Relaxed crystal structures

MgNi2Sb (Fm-3m), relaxed in r2SCAN:
{"group": "Fm-3m", "cell": {"a": 6.111}, "sites": [["Mg", "4a", 0, 0, 0], ["Ni", "8c", 0.25, 0.25, 0.25], ["Sb", "4b", 0.5, 0.5, 0.5]]}

Mg2Ni3Si (R-3m), relaxed in r2SCAN:
{"group": "R-3m", "cell": {"a": 4.947, "c": 10.98}, "sites": [["Mg", "6c", 0, 0, 0.3747], ["Ni", "9d", 0.5, 0, 0.5], ["Si", "3a", 0, 0, 0]]}

MgNiGa2 (Cmcm), relaxed in r2SCAN:
{"group": "Cmcm", "cell": {"a": 3.885, "b": 9.1, "c": 6.899}, "sites": [["Mg", "4c", 0, 0.0661, 0.25], ["Ni", "4c", 0, 0.7818, 0.25], ["Ga", "8f", 0, 0.3545, 0.0544]]}

MgNiSi (Pnma), relaxed in r2SCAN:
{"group": "Pnma", "cell": {"a": 6.352, "b": 3.957, "c": 6.713}, "sites": [["Mg", "4c", -0.005, 0.25, 0.6858], ["Ni", "4c", 0.1538, 0.25, 0.0575], ["Si", "4c", 0.2964, 0.25, 0.3824]]}

MgNi2 (Fd-3m), relaxed in r2SCAN:
{"group": "Fd-3m", "origin": 2, "cell": {"a": 6.742}, "sites": [["Mg", "8a", 0.125, 0.125, 0.125], ["Ni", "16d", 0.5, 0.5, 0.5]]}

Mg3Ni7B2 (R-3m), relaxed in r2SCAN:
{"group": "R-3m", "cell": {"a": 4.879, "c": 20.286}, "sites": [["Mg", "3a", 0, 0, 0], ["Mg", "6c", 0, 0, 0.1438], ["Ni", "3b", 0, 0, 0.5], ["Ni", "18h", 0.4992, 0.5008, 0.0684], ["B", "6c", 0, 0, 0.3332]]}

Mg2Ni5B2 (R-3m), relaxed in r2SCAN:
{"group": "R-3m", "cell": {"a": 4.89, "c": 29.015}, "sites": [["Mg", "6c", 0, 0, 0.0508], ["Mg", "6c", 0, 0, 0.1509], ["Ni", "3b", 0, 0, 0.5], ["Ni", "9e", 0.5, 0, 0], ["Ni", "18h", 0.4995, 0.5005, 0.0983], ["B", "6c", 0, 0, 0.282], ["B", "6c", 0, 0, 0.3845]]}

Mg2CoNi2Si (C2/m), relaxed in r2SCAN:
{"group": "C2/m", "cell": {"a": 8.503, "b": 4.972, "c": 4.635, "beta": 127}, "sites": [["Mg", "4i", 0.3743, 0, 0.1256], ["Ni", "4f", 0.25, 0.25, 0.5], ["Co", "2c", 0, 0, 0.5], ["Si", "2a", 0, 0, 0]]}

MgNi3B (Pm-3m), relaxed in r2SCAN:
{"group": "Pm-3m", "cell": {"a": 3.826}, "sites": [["Mg", "1a", 0, 0, 0], ["Ni", "3c", 0, 0.5, 0.5], ["B", "1b", 0.5, 0.5, 0.5]]}

Mg2Ni6B (Fm-3m), relaxed in r2SCAN:
{"group": "Fm-3m", "cell": {"a": 7.383}, "sites": [["Mg", "8c", 0.25, 0.25, 0.25], ["Ni", "24e", 0.2618, 0, 0], ["B", "4a", 0, 0, 0]]}

Mg2Ni5CuB (I4mm), relaxed in r2SCAN:
{"group": "I4mm", "cell": {"a": 5.241, "c": 7.421}, "sites": [["Mg", "4b", 0, 0.5, 0.255], ["Ni", "8c", 0.2597, 0.2597, 0.0046], ["Ni", "2a", 0, 0, 0.7364], ["Cu", "2a", 0, 0, 0.2669], ["B", "2a", 0, 0, -0.0066]]}

Mg2Ni4Cu2B (I4/mmm), relaxed in r2SCAN:
{"group": "I4/mmm", "cell": {"a": 5.235, "c": 7.587}, "sites": [["Mg", "4d", 0, 0.5, 0.25], ["Ni", "8h", 0.2592, 0.2592, 0], ["Cu", "4e", 0, 0, 0.2669], ["B", "2a", 0, 0, 0]]}

Mg2Ni5CuB (P4/mmm), relaxed in r2SCAN:
{"group": "P4/mmm", "cell": {"a": 5.235, "c": 7.442}, "sites": [["Mg", "4i", 0, 0.5, 0.2497], ["Ni", "4j", 0.2603, 0.2603, 0], ["Ni", "4k", 0.2403, 0.2403, 0.5], ["Ni", "2h", 0.5, 0.5, 0.2388], ["Cu", "2g", 0, 0, 0.2677], ["B", "1a", 0, 0, 0], ["B", "1d", 0.5, 0.5, 0.5]]}
